Relaxed crystal structures

LaCu9Ga2 (I41/amd), relaxed in r2SCAN:
{"group": "I4_1/amd", "origin": 2, "cell": {"a": 10.12, "c": 6.598}, "sites": [["La", "4a", 0, 0.75, 0.125], ["Cu", "4b", 0, 0.25, 0.375], ["Cu", "32i", 0.124, 0.0406, 0.185], ["Ga", "8d", 0, 0, 0.5]]}

Cu3Ga (P63/mmc), relaxed in r2SCAN:
{"group": "P6_3/mmc", "cell": {"a": 5.164, "c": 4.197}, "sites": [["Cu", "6h", 0.8348, 0.6696, 0.25], ["Ga", "2c", "1/3", "2/3", 0.25]]}

Cu3Ga (P63/mmc), relaxed in revTPSS:
{"group": "P6_3/mmc", "cell": {"a": 5.139, "c": 4.176}, "sites": [["Cu", "6h", 0.8347, 0.6694, 0.25], ["Ga", "2c", "1/3", "2/3", 0.25]]}

Li2CuGa (F-43m), relaxed in r2SCAN:
{"group": "F-43m", "cell": {"a": 5.961}, "sites": [["Li", "4a", 0, 0, 0], ["Li", "4c", 0.25, 0.25, 0.25], ["Cu", "4b", 0.5, 0.5, 0.5], ["Ga", "4d", 0.75, 0.75, 0.75]]}

Li4ZnGa (Cmcm), relaxed in r2SCAN:
{"group": "Cmcm", "cell": {"a": 5.187, "b": 15.457, "c": 4.487}, "sites": [["Li", "8g", 0.2425, 0.0416, 0.25], ["Li", "8g", 0.2478, 0.2084, 0.25], ["Zn", "4c", 0, 0.378, 0.25], ["Ga", "4c", 0, 0.8721, 0.25]]}

Li2Cu7Ga3 (I4/mmm), relaxed in r2SCAN:
{"group": "I4/mmm", "cell": {"a": 4.111, "c": 17.387}, "sites": [["Li", "4e", 0, 0, 0.3324], ["Cu", "2a", 0, 0, 0], ["Cu", "4d", 0, 0.5, 0.25], ["Cu", "8g", 0, 0.5, 0.0828], ["Ga", "2b", 0, 0, 0.5], ["Ga", "4e", 0, 0, 0.1661]]}

Li3Cu3Ga2 (R3m), relaxed in r2SCAN:
{"group": "R3m", "cell": {"a": 4.155, "c": 20.331}, "sites": [["Li", "3a", 0, 0, 0], ["Li", "3a", 0, 0, 0.1265], ["Li", "3a", 0, 0, 0.5019], ["Cu", "3a", 0, 0, 0.2529], ["Cu", "3a", 0, 0, 0.6254], ["Cu", "3a", 0, 0, 0.7486], ["Ga", "3a", 0, 0, 0.3753], ["Ga", "3a", 0, 0, 0.8771]]}

Li6Mg3Ga (P21/m), relaxed in r2SCAN:
{"group": "P2_1/m", "cell": {"a": 8.167, "b": 4.7, "c": 10.105, "beta": 105.56}, "sites": [["Li", "2e", 0.0396, 0.25, 0.3883], ["Li", "2e", 0.1412, 0.25, 0.6964], ["Li", "2e", 0.2164, 0.25, 0.988], ["Li", "2e", 0.4425, 0.25, 0.6067], ["Li", "2e", 0.669, 0.25, 0.2023], ["Li", "2e", 0.8733, 0.25, 0.8265], ["Mg", "2e", 0.3431, 0.25, 0.2905], ["Mg", "2e", 0.5583, 0.25, 0.909], ["Mg", "2e", 0.7435, 0.25, 0.5115], ["Ga", "2e", 0.9517, 0.25, 0.1082]]}

Li4SrGa (Pmma), relaxed in r2SCAN:
{"group": "Pmma", "cell": {"a": 7.351, "b": 4.788, "c": 8.207}, "sites": [["Li", "2a", 0, 0, 0], ["Li", "2f", 0.25, 0.5, 0.0124], ["Li", "4j", 0.0709, 0.5, 0.7144], ["Sr", "2e", 0.25, 0, 0.3789], ["Ga", "2e", 0.25, 0, 0.7712]]}

YCu4Zn (P-6m2), relaxed in r2SCAN:
{"group": "P-6m2", "cell": {"a": 5.065, "c": 4.034}, "sites": [["Y", "1a", 0, 0, 0], ["Cu", "1c", "1/3", "2/3", 0], ["Cu", "3k", 0.4987, 0.5013, 0.5], ["Zn", "1e", "2/3", "1/3", 0]]}
